Relaxed surfaces of Pt2SnCaO6 (P2/m)

Miller indices refer to the conventional cell with roughly a = 6.3 Å, b = 3.2 Å, c = 6.3 Å, beta = 108.5°. A slab's termination, or an adsorbate's site, needn't be the most stable one. Unless it was free, the lattice is the bulk crystal's, which may come from another functional.

A (11-1) slab (4 Ca, 24 O, 8 Pt and 4 Sn atoms), relaxed in r2SCAN:
40
Lattice="7.0456 0 0 3.4102 6.3242 0 0 0 24.7494" pbc="T T F"
O 7.149 1.921 7.64
O 5.094 5.659 7.617
O 3.121 1.914 7.723
Ca 5.12 3.034 8.083
Pt 7.02 0.024 8.257
Pt 6.745 6.323 8.334
Sn 8.631 3.036 8.363
O 7.086 4.341 8.684
O 3.107 4.422 8.885
O 5.246 0.666 8.974
O 3.246 0.164 10.411
O 1.71 2.744 10.395
O 4.763 2.829 10.454
Pt 1.51 0.857 11.041
Pt 5.035 0.881 10.994
Ca 6.706 4.016 10.983
Sn 3.225 4.066 10.958
O 8.704 5.258 11.473
O 6.826 1.548 11.716
O 4.707 5.311 11.718
O 4.75 1.056 13.034
O 3.234 3.618 13.032
O 6.283 3.671 13.276
Pt 3.021 1.748 13.708
Pt 6.542 1.723 13.756
Sn 4.716 4.863 13.791
Ca 8.281 4.912 13.767
O 8.331 2.44 14.338
O 10.224 6.1 14.296
O 6.232 6.184 14.355
O 6.331 1.939 15.775
O 4.835 4.507 15.865
O 7.901 4.588 16.065
Pt 8.242 2.606 16.415
Sn 6.356 5.893 16.387
Pt 4.557 2.58 16.492
Ca 9.867 5.895 16.666
O 1.41 0.691 17.027
O 4.427 0.684 17.109
O 2.847 3.269 17.132
